Relaxed surfaces of SiTi8 (C2/m)

Miller indices refer to the conventional cell with roughly a = 9.5 Å, b = 4.5 Å, c = 8.2 Å, beta = 125.0°. A slab's termination, or an adsorbate's site, needn't be the most stable one. Unless it was free, the lattice is the bulk crystal's, which may come from another functional.

A (20-1) slab (2 Si and 16 Ti atoms), relaxed in RPBE with the first 9 atoms held:
18
Lattice="4.5763 0 0 -2.2882 6.8079 0 0 0 23.3199" pbc="T T F"
Ti 2.288 4.961 6.12
Ti 0 1.706 6.55
Si 0 6.739 6.647
Ti 2.288 2.56 7.71
Ti 0 4.364 7.854
Ti 2.288 6.38 8.232
Ti 2.288 0.34 9.335
Ti 0 2.221 9.619
Ti 2.288 4.169 9.874
Ti 0 4.886 10.893
Si 2.288 6.792 11.185
Ti 2.288 1.925 11.455
Ti 0 2.691 12.7
Ti 2.288 4.635 12.851
Ti 0 6.541 12.931
Ti 0 0.228 14.255
Ti 2.288 2.299 14.33
Ti 0 4.599 14.642

A (20-1) slab (2 Si and 16 Ti atoms), relaxed in RPBE with the first 9 atoms held:
18
Lattice="4.5763 0 0 -2.2882 6.8079 0 0 0 23.3199" pbc="T T F"
Ti 0 4.569 6.148
Ti 0 0.224 6.519
Ti 2.288 2.295 6.464
Ti 0 6.533 7.82
Ti 2.288 4.626 7.948
Ti 0 2.681 8.104
Ti 2.288 1.87 9.33
Si 0 0 9.602
Ti 0 4.937 9.874
Ti 2.288 4.133 10.953
Ti 0 2.231 11.198
Ti 2.288 0.365 11.397
Ti 2.288 6.381 12.545
Ti 0 4.36 12.952
Ti 2.288 2.547 13.1
Si 0 6.742 14.117
Ti 0 1.698 14.25
Ti 2.288 4.971 14.66

A (20-1) slab with H added as an adsorbate (1 H, 4 Si and 32 Ti atoms), relaxed in RPBE with the first 18 atoms held:
37
Lattice="2.2882 6.8079 0 -9.1527 0 0 0 0 23.3199" pbc="T T F"
Ti -4.576 4.569 6.148
Ti 0 4.569 6.148
Ti -4.576 0.224 6.519
Ti 0 0.224 6.519
Ti -6.865 2.295 6.464
Ti -2.288 2.295 6.464
Ti -4.576 6.533 7.82
Ti 0 6.533 7.82
Ti -6.865 4.626 7.948
Ti -2.288 4.626 7.948
Ti -4.576 2.681 8.104
Ti 0 2.681 8.104
Ti -6.865 1.87 9.33
Ti -2.288 1.87 9.33
Si -4.576 0 9.602
Si 0 0 9.602
Ti -4.576 4.937 9.874
Ti 0 4.937 9.874
Ti -6.872 4.132 10.938
Ti -2.286 4.127 10.97
Ti -4.573 2.238 11.186
Ti -0.001 2.237 11.199
Ti -6.871 0.367 11.39
Ti -2.273 0.37 11.402
Ti -6.864 6.346 12.549
Ti -2.283 6.401 12.532
Ti -4.568 4.374 12.918
Ti 0.017 4.355 12.997
Ti -2.286 2.544 13.146
Ti -6.852 2.563 13.077
Si -0.004 6.75 14.117
Si -4.567 6.759 14.12
Ti 0.056 1.631 14.239
Ti -4.596 1.701 14.241
H -1.077 3.415 14.452
Ti -2.383 5.051 14.638
Ti -6.773 4.971 14.669

A (20-1) slab with H added as an adsorbate (1 H, 4 Si and 32 Ti atoms), relaxed in RPBE with the first 18 atoms held:
37
Lattice="2.2882 6.8079 0 -9.1527 0 0 0 0 23.3199" pbc="T T F"
Ti -6.865 4.961 6.12
Ti -2.288 4.961 6.12
Ti -4.576 1.706 6.55
Ti 0 1.706 6.55
Si -4.576 6.739 6.647
Si 0 6.739 6.647
Ti -6.865 2.56 7.71
Ti -2.288 2.56 7.71
Ti -4.576 4.364 7.854
Ti 0 4.364 7.854
Ti -6.865 6.38 8.232
Ti -2.288 6.38 8.232
Ti -6.865 0.34 9.335
Ti -2.288 0.34 9.335
Ti -4.576 2.221 9.619
Ti 0 2.221 9.619
Ti -6.865 4.169 9.874
Ti -2.288 4.169 9.874
Ti -4.568 4.901 10.885
Ti -0.01 4.876 10.904
Si -6.866 6.796 11.177
Si -2.287 6.789 11.193
Ti -6.848 1.916 11.453
Ti -2.3 1.934 11.46
Ti 0.017 2.644 12.68
Ti -4.588 2.754 12.66
Ti -6.874 4.648 12.854
Ti -2.287 4.669 12.888
Ti 0.019 6.536 12.935
Ti -4.6 6.534 12.956
Ti -4.571 0.358 14.161
Ti -0.011 0.211 14.306
Ti -6.853 2.317 14.322
Ti -2.292 2.311 14.309
Ti -0.013 4.548 14.633
Ti -4.564 4.567 14.654
H -2.266 4.296 14.853

A (001) slab (2 Si and 16 Ti atoms), relaxed in RPBE with the first 9 atoms held:
18
Lattice="4.5763 0 0 -2.2882 4.8469 0 0 0 26.815" pbc="T T F"
Ti 2.288 3.162 6.138
Si 0 4.67 6.614
Ti 0 1.626 6.799
Ti 2.288 4.55 8.363
Ti 2.288 1.532 8.682
Ti 0 3.313 9.086
Ti 0 1.187 10.655
Ti 2.288 3.084 11.03
Ti 2.288 0.103 11.408
Ti 0 2.767 12.896
Si 2.288 4.648 13.281
Ti 2.288 1.676 13.638
Ti 0 4.341 15.11
Ti 0 1.351 15.543
Ti 2.288 3.232 15.901
Ti 2.288 1.075 17.432
Ti 0 2.922 17.738
Ti 2.288 4.828 18.251

A (001) slab with H added as an adsorbate (1 H, 6 Si and 48 Ti atoms), relaxed in RPBE with the first 27 atoms held:
55
Lattice="-6.8645 4.8469 0 -6.8645 -4.8469 0 0 0 26.815" pbc="T T F"
Ti -9.153 -0.011 6.065
Ti -4.576 -0.011 6.065
Ti -6.865 4.836 6.065
Ti -6.865 -1.919 6.575
Ti -9.153 2.928 6.575
Ti -4.576 2.928 6.575
Ti -11.441 1.081 6.881
Ti -6.865 1.081 6.881
Ti -2.288 1.081 6.881
Ti -9.153 -1.61 8.412
Ti -4.576 -1.61 8.412
Ti -6.865 3.237 8.412
Ti -6.865 -3.49 8.771
Ti -9.153 1.356 8.771
Ti -4.576 1.356 8.771
Ti -11.441 -0.498 9.201
Ti -6.865 -0.498 9.201
Ti -2.288 -0.498 9.201
Ti -9.153 -3.165 10.674
Ti -4.576 -3.165 10.674
Ti -6.865 1.682 10.674
Si -9.153 -0.196 11.041
Si -4.576 -0.196 11.041
Si -6.865 4.651 11.041
Ti -6.865 -2.074 11.408
Ti -9.153 2.773 11.408
Ti -4.576 2.773 11.408
Ti -11.437 0.071 12.91
Ti -6.868 0.071 12.91
Ti -2.288 0.117 12.868
Ti -9.153 -1.752 13.303
Ti -4.582 -1.756 13.275
Ti -6.858 3.091 13.275
Ti -6.857 -3.66 13.65
Ti -4.583 1.186 13.65
Ti -9.153 1.19 13.697
Ti -2.288 -1.436 15.181
Ti -6.714 -1.547 15.333
Ti -4.727 3.3 15.333
Ti -11.394 1.469 15.488
Ti -6.912 1.469 15.488
Ti -2.288 1.476 15.551
Ti -9.153 -0.657 16.209
Ti -4.6 -0.04 16.21
Ti -6.841 4.807 16.21
Ti -9.153 1.947 17.399
Si -2.288 -0.223 17.662
Si -11.425 -0.066 17.684
Si -6.881 -0.066 17.684
Ti -7.783 -2.609 17.863
Ti -3.658 2.238 17.863
Ti -4.836 -2.121 17.961
Ti -6.604 2.725 17.961
Ti -9.153 -0.308 18.952
H -9.153 -2.229 19.289

A (001) slab with H added as an adsorbate (1 H, 6 Si and 48 Ti atoms), relaxed in RPBE with the first 27 atoms held:
55
Lattice="-6.8645 4.8469 0 -6.8645 -4.8469 0 0 0 26.815" pbc="T T F"
Ti -9.153 -1.685 6.138
Ti -4.576 -1.685 6.138
Ti -6.865 3.162 6.138
Si -11.441 -0.177 6.614
Si -6.865 -0.177 6.614
Si -2.288 -0.177 6.614
Ti -6.865 -3.221 6.799
Ti -9.153 1.626 6.799
Ti -4.576 1.626 6.799
Ti -9.153 -0.297 8.363
Ti -4.576 -0.297 8.363
Ti -6.865 4.55 8.363
Ti -11.441 1.532 8.682
Ti -6.865 1.532 8.682
Ti -2.288 1.532 8.682
Ti -11.441 -1.534 9.086
Ti -6.865 -1.534 9.086
Ti -2.288 -1.534 9.086
Ti -6.865 -3.66 10.655
Ti -9.153 1.187 10.655
Ti -4.576 1.187 10.655
Ti -9.153 -1.762 11.03
Ti -4.576 -1.762 11.03
Ti -6.865 3.084 11.03
Ti -11.441 0.103 11.408
Ti -6.865 0.103 11.408
Ti -2.288 0.103 11.408
Ti -6.861 -2.079 12.902
Ti -9.148 2.77 12.897
Ti -4.574 2.772 12.901
Si -9.151 -0.2 13.281
Si -4.573 -0.201 13.281
Si -6.863 4.652 13.28
Ti -9.151 -3.178 13.64
Ti -4.569 -3.175 13.637
Ti -6.863 1.669 13.634
Ti -11.443 -0.494 15.127
Ti -6.86 -0.498 15.118
Ti -2.289 -0.51 15.122
Ti -6.861 -3.492 15.538
Ti -9.142 1.351 15.539
Ti -4.577 1.355 15.539
Ti -9.148 -1.61 15.888
Ti -4.581 -1.621 15.896
Ti -6.869 3.224 15.884
Ti -6.866 1.085 17.443
Ti -2.282 1.092 17.433
Ti -11.448 1.103 17.505
Ti -9.168 2.92 17.727
Ti -4.585 2.941 17.72
Ti -6.847 -1.943 17.778
Ti -9.141 -0.03 18.241
Ti -4.568 0.008 18.23
Ti -6.852 4.833 18.22
H -5.919 -3.291 18.913

A (001) slab with H added as an adsorbate (1 H, 6 Si and 48 Ti atoms), relaxed in RPBE with the first 27 atoms held:
55
Lattice="-6.8645 4.8469 0 -6.8645 -4.8469 0 0 0 26.815" pbc="T T F"
Ti -9.153 -0.011 6.065
Ti -4.576 -0.011 6.065
Ti -6.865 4.836 6.065
Ti -6.865 -1.919 6.575
Ti -9.153 2.928 6.575
Ti -4.576 2.928 6.575
Ti -11.441 1.081 6.881
Ti -6.865 1.081 6.881
Ti -2.288 1.081 6.881
Ti -9.153 -1.61 8.412
Ti -4.576 -1.61 8.412
Ti -6.865 3.237 8.412
Ti -6.865 -3.49 8.771
Ti -9.153 1.356 8.771
Ti -4.576 1.356 8.771
Ti -11.441 -0.498 9.201
Ti -6.865 -0.498 9.201
Ti -2.288 -0.498 9.201
Ti -9.153 -3.165 10.674
Ti -4.576 -3.165 10.674
Ti -6.865 1.682 10.674
Si -9.153 -0.196 11.041
Si -4.576 -0.196 11.041
Si -6.865 4.651 11.041
Ti -6.865 -2.074 11.408
Ti -9.153 2.773 11.408
Ti -4.576 2.773 11.408
Ti -6.864 0.025 12.926
Ti -11.392 0.098 12.924
Ti -2.299 0.104 12.935
Ti -6.875 3.08 13.234
Ti -9.155 -1.765 13.285
Ti -4.548 -1.748 13.302
Ti -6.837 -3.687 13.598
Ti -9.132 1.24 13.693
Ti -4.595 1.236 13.656
Ti -4.959 3.419 15.255
Ti -8.804 3.377 15.351
Ti -6.829 -1.655 15.457
Ti -6.883 1.356 15.502
Ti -11.266 1.516 15.594
Ti -2.428 1.453 15.576
Ti -9.291 -0.61 16.039
Ti -4.521 -0.451 16.024
Ti -6.881 -4.491 16.24
Ti -4.221 1.979 17.513
Ti -9.141 1.504 17.568
Si -11.519 -0.171 17.65
Si -6.856 -0.071 17.692
Ti -2.281 -0.276 17.868
Ti -6.82 2.821 17.92
Ti -8.241 -2.387 18.045
Ti -5.399 -2.363 18.005
H -2.846 1.393 18.832
Si -6.804 -4.4 18.899

A (001) slab (6 Si and 48 Ti atoms), relaxed in RPBE with the first 27 atoms held:
54
Lattice="-6.8645 4.8469 0 -6.8645 -4.8469 0 0 0 26.815" pbc="T T F"
Ti -9.153 -0.011 6.065
Ti -4.576 -0.011 6.065
Ti -6.865 4.836 6.065
Ti -6.865 -1.919 6.575
Ti -9.153 2.928 6.575
Ti -4.576 2.928 6.575
Ti -11.441 1.081 6.881
Ti -6.865 1.081 6.881
Ti -2.288 1.081 6.881
Ti -9.153 -1.61 8.412
Ti -4.576 -1.61 8.412
Ti -6.865 3.237 8.412
Ti -6.865 -3.49 8.771
Ti -9.153 1.356 8.771
Ti -4.576 1.356 8.771
Ti -11.441 -0.498 9.201
Ti -6.865 -0.498 9.201
Ti -2.288 -0.498 9.201
Ti -9.153 -3.165 10.674
Ti -4.576 -3.165 10.674
Ti -6.865 1.682 10.674
Si -9.153 -0.196 11.041
Si -4.576 -0.196 11.041
Si -6.865 4.651 11.041
Ti -6.865 -2.074 11.408
Ti -9.153 2.773 11.408
Ti -4.576 2.773 11.408
Ti -11.437 0.069 12.91
Ti -6.869 0.069 12.91
Ti -2.288 0.117 12.872
Ti -9.153 -1.752 13.301
Ti -4.578 -1.753 13.279
Ti -6.863 3.094 13.279
Ti -6.855 -3.655 13.649
Ti -4.586 1.191 13.649
Ti -9.153 1.192 13.692
Ti -2.288 -1.44 15.203
Ti -6.704 -1.541 15.337
Ti -4.737 3.306 15.337
Ti -11.376 1.471 15.485
Ti -6.929 1.471 15.485
Ti -2.288 1.478 15.552
Ti -9.153 -0.653 16.224
Ti -4.602 -0.021 16.205
Ti -6.839 4.826 16.205
Ti -9.153 1.922 17.458
Si -2.288 -0.213 17.68
Si -11.43 -0.048 17.682
Si -6.875 -0.048 17.682
Ti -7.783 -2.577 17.836
Ti -3.658 2.27 17.836
Ti -4.844 -2.087 17.939
Ti -6.597 2.76 17.939
Ti -9.153 -0.319 18.964
